Relaxed structures: PtRe on amorphous SiO2

The learned potential PET-MAD made the oxide and the electrode by melting and quenching. DFT then relaxed the atoms toward forces of 0.1 eV/Å.

A periodic stack of oxide and electrode (O68Pt41Re40Si34), relaxed in r2SCAN:
183
Lattice="10.5 0 0 0 10.5 0 0 0 25.3005" pbc="T T T"
Si 6.67 5.122 0.393
Si 3.882 6.284 0.42
O 9.075 2.946 0.535
O 3.04 4.915 0.716
O 5.399 5.983 0.822
O 5.536 10.05 0.885
Si 4.209 0.514 0.953
Si 0.364 7.391 1.027
O 9.246 7.465 1.05
O 8.123 10.209 0.982
O 2.897 10.118 1.226
O 1.038 3.142 1.297
O 0.721 5.834 1.272
O 3.396 7.504 1.344
Si 1.707 4.609 1.573
O 7.724 5.262 1.619
Si 10.045 2.671 1.798
Si 2.679 8.756 2.043
O 1.102 8.383 2.104
O 4.284 1.618 2.155
Si 8.387 6.636 2.165
O 9.905 1.107 2.305
Si 8.418 0.394 2.416
O 7.458 1.681 2.63
O 7.188 7.581 2.721
O 9.613 3.681 2.976
O 2.019 4.572 3.171
O 9.441 6.426 3.33
O 5.739 3.484 3.449
O 3.437 9.072 3.472
Si 4.598 2.279 3.613
O 8.061 9.866 3.643
O 3.745 6.561 3.939
Si 6.906 2.416 3.96
Si 7.369 8.433 4.085
O 3.24 2.655 4.418
Si 4.24 8.058 4.444
O 5.692 1.408 4.543
Si 2.027 3.721 4.549
O 0.93 6.966 4.548
Si 9.575 3.671 4.596
O 5.787 8.467 4.659
O 8.162 2.854 4.897
O 0.592 3.061 4.926
Si 2.401 6.5 4.911
Si 9.772 6.696 4.944
O 8.391 7.723 5.143
O 9.479 5.088 5.355
O 2.326 4.998 5.598
O 3.138 7.813 5.771
Pt 7.204 0.293 7.05
Pt 6.587 5.771 7.233
Pt 10.331 7.152 7.384
Pt 1.984 1.132 7.599
Pt 9.778 1.114 7.816
Pt 4.829 1.221 7.814
Re 1.517 5.276 7.836
Re 2.688 7.928 7.812
Pt 8.601 3.785 8.1
Pt 5.86 8.414 8.14
Pt 3.454 3.522 8.272
Re 4.378 6.102 8.38
Re 0.631 9.415 8.422
Re 0.772 3.168 8.626
Re 6.004 3.75 8.845
Re 8.302 9.639 8.958
Re 3.368 9.883 8.982
Re 7.362 1.598 9.261
Pt 7.561 5.71 9.678
Re 10.079 5.099 9.865
Re 2.169 6.11 9.951
Pt 9.812 7.689 10.023
Re 5.652 10.292 10.109
Pt 2.22 1.409 10.271
Re 4.716 2.121 10.318
Re 4.355 7.784 10.25
Pt 9.495 2.418 10.394
Re 7.078 8.098 10.645
Re 1.8 8.59 10.581
Pt 4.234 4.754 10.664
Pt 10.289 10.326 10.757
Pt 1.533 3.91 11.184
Pt 6.793 3.61 11.35
Re 7.795 10.473 11.462
Re 8.458 6.265 12.029
Re 3.559 10.14 12
Pt 0.787 6.58 12.126
Re 9.637 4.143 12.338
Pt 5.717 6.194 12.256
Re 5.842 1.362 12.497
Re 5.681 8.983 12.546
Pt 0.431 1.634 12.594
Pt 3.161 2.227 12.643
Re 3.285 7.551 12.714
Pt 9.118 8.633 12.816
Pt 8.332 2.008 13.113
Pt 1.214 9.376 13.117
Pt 2.95 5.008 13.277
Pt 5.301 3.635 13.749
Re 7.622 4.696 13.871
Pt 7.078 7.382 14.172
Re 7.09 10.306 14.294
Pt 0.684 3.645 14.36
Pt 9.958 6.275 14.43
Re 9.817 0.198 14.573
Re 4.498 0.997 14.627
Re 3.423 9.219 14.65
Re 1.756 1.095 14.774
Re 4.71 6.491 14.916
Re 3.186 3.157 15.202
Pt 2.092 6.843 15.266
Re 7.376 2.506 15.492
Re 8.917 8.494 15.53
Re 1.14 9.222 15.934
Re 9.015 4.441 15.994
Re 10.066 2.169 16.207
Pt 6.344 4.844 16.307
Re 5.708 10.153 16.439
Pt 8.272 0.318 16.737
Pt 1.063 4.787 16.734
Re 6.705 7.683 16.692
Re 4.245 8.025 16.722
Pt 5.118 2.321 16.824
Pt 3.783 5.015 16.886
Re 10.448 7.172 16.872
Pt 3.188 0.032 17.049
Pt 1.967 2.333 17.363
Pt 0.315 0.106 17.804
Pt 7.972 3.073 17.908
Pt 8.329 6.027 17.903
Pt 8.906 8.713 18.257
O 7.637 10.286 19.58
O 9.583 1.568 19.951
O 1.939 1.869 20.049
O 6.768 7.121 20.088
O 7.194 2.443 20.308
O 4.611 2.463 20.253
Si 7.371 8.673 20.251
Si 8.096 1.082 20.47
O 1.542 5.768 20.533
Si 0.445 1.935 20.742
O 5.871 4.742 20.815
Si 3.235 2.16 21.035
Si 5.882 3.14 21.012
O 0.297 3.454 21.339
Si 6.575 6.109 21.356
O 6.204 9.328 21.355
O 8.458 8.645 21.538
Si 1.523 4.494 21.612
O 3.318 7.383 21.698
O 0.532 0.762 21.821
O 2.835 3.557 21.767
Si 1.821 6.808 21.801
O 7.99 0.646 22.044
O 8.007 5.614 21.963
O 3.5 0.971 22.089
O 0.881 8.053 22.199
Si 7.442 9.626 22.401
O 5.723 6.91 22.493
O 5.732 2.793 22.603
O 1.576 5.552 22.867
Si 4.336 7.636 22.935
Si 0.456 0.526 23.396
O 8.104 2.962 23.411
Si 8.655 5.778 23.443
O 4.213 9.223 23.367
Si 3.442 0.157 23.485
O 9.305 7.217 23.546
Si 0.012 8.236 23.563
O 9.97 9.774 23.695
O 9.787 4.672 23.897
O 1.886 10.485 23.879
O 0.043 1.967 24.006
Si 6.616 2.674 23.957
O 7.12 9.344 23.965
O 3.804 6.768 24.192
Si 9.448 3.129 24.272
O 7.409 5.789 24.443
O 6.684 1.238 24.631
O 4.027 1.062 24.724
O 0.896 7.88 24.875
O 6.183 3.666 25.168
Si 6.869 10.291 25.269

A periodic stack of oxide and electrode (O68Pt41Re40Si34), relaxed in r2SCAN:
183
Lattice="10.5 0 0 0 10.5 0 0 0 27.1559" pbc="T T T"
O 6.702 7.206 0.016
O 5.139 5.009 0.19
Si 3.261 8.143 0.365
Si 4.993 3.472 0.684
O 9.143 3.663 0.805
O 6.498 2.929 0.9
Si 0.012 4.546 0.877
Si 5.672 6.36 0.92
O 7.016 9.686 1.02
O 1.348 3.672 1.163
O 4.395 7.32 1.177
O 2.605 9.217 1.372
Si 7.947 2.923 1.621
O 2.244 1.33 1.816
O 8.379 1.38 1.793
O 3.96 3.426 1.943
Si 2.417 2.91 2.106
O 10.302 5.618 2.073
O 6.489 5.907 2.247
Si 7.78 10.442 2.221
Si 2.35 10.354 2.474
O 8.996 9.484 2.659
O 7.695 3.657 3.052
O 1.002 9.985 3.265
O 6.773 0.2 3.46
Si 7.182 5.135 3.493
O 2.084 3.263 3.649
Si 10.092 6.085 3.603
O 3.544 10.44 3.567
Si 10.182 9.196 3.705
O 10.477 7.633 3.753
O 8.527 5.891 4.02
O 4.646 7.329 4.165
O 0.675 5.323 4.539
O 6.008 5.021 4.621
O 10.332 1.718 4.724
Si 1.919 4.349 4.832
Si 4.726 5.924 5.044
Si 6.516 0.171 5.054
O 3.336 5.093 5.092
Si 3.651 0.194 5.162
O 9.718 9.704 5.187
O 5.104 0.927 5.389
Si 4.962 8.211 5.544
O 6.322 9.104 5.483
Si 9.412 0.714 5.668
O 2.342 0.982 5.678
O 7.81 0.88 5.786
Si 1.024 1.883 5.885
O 3.745 9.235 5.887
O 1.468 3.418 6.105
O 5.026 6.814 6.419
O 10.397 1.19 6.967
Pt 2.471 2.859 8.745
Pt 4.981 1.735 8.784
Pt 4.898 4.371 8.832
Pt 4.897 9.615 8.879
Pt 10.208 6.107 8.975
Pt 2.467 0.196 9.074
Pt 8.795 3.712 9.149
Pt 2.326 5.481 9.119
Re 0.002 1.647 9.155
Pt 7.283 6.039 9.245
Pt 0.067 9.489 9.332
Pt 4.674 6.953 9.407
Pt 2.197 7.994 9.714
Pt 8.013 0.018 9.784
Re 6.7 2.669 10.536
Re 6.452 8.449 10.543
Re 8.921 7.893 10.62
Re 0.674 3.597 10.668
Re 3.398 1.868 10.921
Re 5.648 0.392 11.06
Re 5.705 5.001 11.103
Re 9.076 5.366 11.147
Re 1.092 0.909 11.255
Re 9.082 2.079 11.256
Re 3.084 4.476 11.382
Re 0.977 6.186 11.484
Pt 3.365 9.433 11.633
Re 0.724 8.908 11.844
Re 8.925 9.933 12.164
Pt 4.2 6.864 12.419
Pt 7.104 6.78 12.466
Re 7.433 3.939 12.62
Re 2.05 2.626 13.034
Pt 5.759 9.059 13.001
Pt 7.167 1.346 13.079
Pt 4.688 3.418 13.12
Re 10.269 4.237 13.052
Re 9.635 7.291 13.231
Pt 4.405 0.808 13.353
Pt 10.183 1.475 13.589
Re 2.495 5.136 13.719
Pt 1.891 10.479 13.713
Re 1.859 7.645 13.759
Re 5.611 5.571 14.241
Re 7.85 9.453 14.417
Re 8.202 5.394 14.548
Re 10.371 9.385 14.678
Pt 0.298 5.834 15.17
Re 3.688 9.306 15.248
Pt 6.662 3.225 15.27
Pt 9.448 3.265 15.405
Re 5.888 0.552 15.539
Re 8.484 0.877 15.693
Pt 3.116 1.41 15.664
Re 1.516 3.605 15.706
Re 4.189 3.89 15.807
Pt 3.73 6.681 15.755
Pt 8.766 7.542 15.813
Pt 5.984 8.2 15.753
Re 1.407 8.004 16.349
Re 6.331 5.758 16.658
Pt 0.503 1.462 16.873
Re 8.716 5.071 17.125
Re 1.831 5.58 17.307
Pt 9.853 9.552 17.331
Re 2.119 10.106 17.296
Re 5.296 2.204 17.456
Re 4.623 10.11 17.527
Re 2.816 2.992 17.802
Pt 7.26 0.041 17.866
Pt 8.597 2.376 17.868
Re 4.212 5.098 18.05
Re 10.259 6.791 17.982
Pt 3.439 7.735 18.235
Pt 7.623 7.842 18.184
Pt 0.287 3.794 18.312
Pt 6.77 4.04 18.667
Pt 3.211 0.941 19.323
Pt 5.83 6.417 19.396
Pt 5.616 9.041 19.496
Pt 4.519 3.275 19.896
O 10.413 7.175 20.02
O 0.778 2.067 20.578
O 1.55 9.524 20.924
O 0.247 4.685 21.022
Si 0.423 8.398 21.118
Si 1.565 0.731 21.267
Si 10.172 6.128 21.344
O 9.496 9.078 21.458
Si 0.072 3.15 21.558
O 8.998 2.884 21.655
O 8.653 6.066 21.877
O 6.424 2.773 22.232
O 0.601 7.168 22.225
O 2.685 1.487 22.277
O 8.104 0.514 22.394
O 3.467 6.783 22.412
O 0.333 0.544 22.461
Si 7.903 2.091 22.512
O 6.277 7.173 22.515
Si 9.483 10.198 22.628
O 3.186 4.16 22.875
O 0.786 3.175 23.02
Si 7.586 6.367 23.065
Si 2.343 2.783 23.21
Si 4.813 7.305 23.216
Si 3.203 5.621 23.584
Si 6.556 3.481 23.743
O 7.012 5.007 23.698
O 4.65 8.808 23.762
O 7.881 2.57 24.098
O 9.478 9.541 24.094
O 8.318 7.184 24.243
O 4.574 6.135 24.376
O 5.264 3.208 24.627
O 1.98 5.711 24.637
O 2.731 2.426 24.737
O 4.629 0.635 24.93
Si 9.331 8.212 24.978
O 0.268 7.553 25.226
Si 4.863 9.57 25.169
Si 4.227 2.143 25.269
O 6.378 9.352 25.663
Si 1.188 6.408 25.872
O 3.856 8.98 26.278
O 8.744 8.624 26.431
O 0.26 5.314 26.632
O 4.265 2.448 26.836
Si 7.205 8.717 26.891
O 2.179 7.082 26.959

A periodic stack of oxide and electrode (O68Pt41Re40Si34), relaxed in r2SCAN:
183
Lattice="10.5 0 0 0 10.5 0 0 0 28.0067" pbc="T T T"
O 5.193 1.754 0.11
O 8.275 8.692 0.797
Si 9.648 7.841 0.962
Si 6.794 9.246 1.094
O 3.167 0.534 1.182
Si 5.828 1.658 1.593
O 6.668 0.277 1.717
O 0.106 8.849 1.739
O 9.798 6.439 1.795
O 6.459 3.114 2.087
O 6.249 8.106 2.074
O 0.969 0.641 2.322
O 1.974 6.32 2.315
O 4.182 4.705 2.383
Si 2.553 0.972 2.639
O 4.564 1.938 2.695
Si 0.449 5.96 2.852
Si 0.053 9.969 2.861
Si 5.101 3.504 2.977
O 0.383 4.365 3.119
Si 3.346 5.925 3.103
O 9.082 0.026 3.342
O 2.174 2.444 3.3
O 4.373 7.125 3.443
Si 5.881 7.701 3.556
O 3.121 10.411 3.752
Si 0.853 3.095 4.013
O 0.686 9.33 4.191
O 9.984 2.265 4.293
O 6.9 6.634 4.277
O 0.122 6.683 4.264
O 6.052 9.053 4.442
O 5.312 3.823 4.528
O 2.801 5.461 4.531
Si 9.008 1.021 4.641
O 7.461 1.431 4.968
Si 3.431 10.409 5.346
O 4.57 1.096 5.446
O 1.43 3.473 5.499
Si 0.566 9.71 5.745
O 9.764 0.231 5.906
Si 6.123 1.295 5.946
Si 2.284 4.79 5.88
Si 7.259 6.487 5.874
Si 10.46 6.758 5.867
Si 5.305 4.069 6.138
O 4.16 9.122 6.076
Si 5.795 9.062 6.057
O 1.969 10.473 6.107
O 8.868 6.381 6.15
O 6.406 5.222 6.429
O 0.254 8.267 6.428
O 1.147 5.805 6.52
O 3.743 4.425 6.608
O 6.569 7.769 6.636
O 5.988 2.707 6.739
O 6.425 10.401 6.73
Pt 10.003 1.239 8.302
Pt 3.72 5.542 9.071
Pt 6.73 5.637 9.309
Pt 1.46 6.848 9.297
Pt 0.039 9.114 9.387
Re 7.578 2.474 9.474
Pt 5.211 3.32 9.471
Pt 9.396 6.314 9.496
Pt 3.757 1.228 9.617
Pt 7.682 8.338 9.614
Pt 2.962 9.108 9.782
Re 5.17 7.672 9.944
Re 8.517 0.266 10.129
Pt 5.908 10.27 10.07
Re 1.36 0.749 10.273
Re 10.19 2.682 10.431
Re 2.147 3.301 10.488
Re 8.42 4.314 10.803
Re 0.671 5.288 11.109
Re 5.004 5.213 11.292
Re 3.079 6.885 11.378
Re 9.477 8.032 11.52
Re 1.262 9.041 11.833
Re 7.182 1.691 11.928
Re 6.846 6.825 11.852
Pt 3.319 0.319 12.071
Re 9.936 0.526 12.134
Pt 4.773 2.68 12.112
Re 4.979 8.782 12.133
Re 7.55 9.56 12.443
Re 1.293 2.366 12.624
Pt 2.876 4.642 12.77
Re 6.781 4.329 12.885
Pt 9.106 5.81 12.874
Re 9.127 2.906 13.025
Re 1.087 6.816 13.159
Re 4.764 6.507 13.519
Pt 5.589 0.556 13.651
Re 2.99 8.452 13.702
Pt 1.469 0.126 13.986
Pt 9.76 8.908 13.956
Pt 0.606 4.446 14.25
Re 8.227 0.662 14.329
Pt 3.309 1.984 14.402
Pt 5.913 8.609 14.64
Pt 7.216 6.182 14.8
Re 6.841 2.85 14.894
Pt 4.545 4.283 14.99
Pt 10.429 1.985 15.073
Pt 2.607 6.263 15.252
Pt 9.881 6.598 15.398
Re 8.877 4.037 15.707
Pt 3.792 10.132 15.743
Pt 1.282 8.678 15.929
Re 8.143 8.545 16.008
Re 6.449 0.472 16.213
Re 2.146 3.285 16.256
Re 5.12 6.644 16.33
Pt 9.675 0.129 16.686
Re 1.678 0.819 16.692
Re 4.83 2.455 16.893
Re 6.497 4.578 16.908
Pt 0.99 5.535 17.372
Re 5.418 8.957 17.396
Re 10.338 2.896 17.482
Re 3.583 4.935 17.477
Pt 7.761 2.253 17.649
Pt 2.997 7.49 17.745
Re 9.729 7.702 17.735
Pt 8.997 5.227 18.066
Re 7.176 7.12 18.075
Pt 7.83 9.682 18.302
Re 3.07 1.38 18.536
Pt 0.978 9.471 18.57
Pt 5.663 0.852 18.866
Pt 1.806 3.481 18.978
Pt 4.54 3.44 19.316
Pt 4.947 6.267 19.304
Pt 3.635 9.528 19.258
Pt 6.895 4.446 19.367
Re 5.978 8.585 19.795
Si 0.684 9.232 20.813
O 7.334 9.638 20.861
O 0.533 0.264 21.399
O 9.805 8.523 21.457
O 2.025 8.601 21.599
O 7.416 7.267 21.705
Si 8.248 8.711 21.827
O 3.044 6.199 22.084
O 4.82 8.038 22.097
O 5.565 5.447 22.377
Si 3.157 7.794 22.379
O 1.137 2.492 22.542
Si 6.059 6.982 22.54
Si 0.685 0.96 22.81
O 3.472 3.734 22.75
Si 4.048 5.22 22.913
O 8.036 9.187 23.379
Si 2.059 3.409 23.482
O 1.676 0.162 23.882
O 9.916 0.831 23.876
O 1.282 4.777 23.914
O 2.949 7.993 23.984
O 6.407 7.27 24.091
O 4.104 5.708 24.474
Si 7.202 8.579 24.627
O 2.428 2.645 24.851
Si 0.444 0.139 24.983
O 10.19 6.379 25.242
Si 3.385 6.989 25.188
O 6.07 9.57 25.249
Si 0.949 5.355 25.404
O 0.119 9.142 25.477
O 8.244 8.116 25.771
O 2.135 6.319 25.972
Si 9.82 7.804 25.952
O 0.661 1.215 26.198
Si 1.594 2.565 26.23
O 4.262 7.863 26.226
O 0.805 4.008 26.358
Si 5.006 9.291 26.451
O 3.912 10.486 26.659
O 2.703 2.33 27.378
O 10.177 7.548 27.495
Si 3.713 1.138 27.795
O 5.884 9.213 27.794
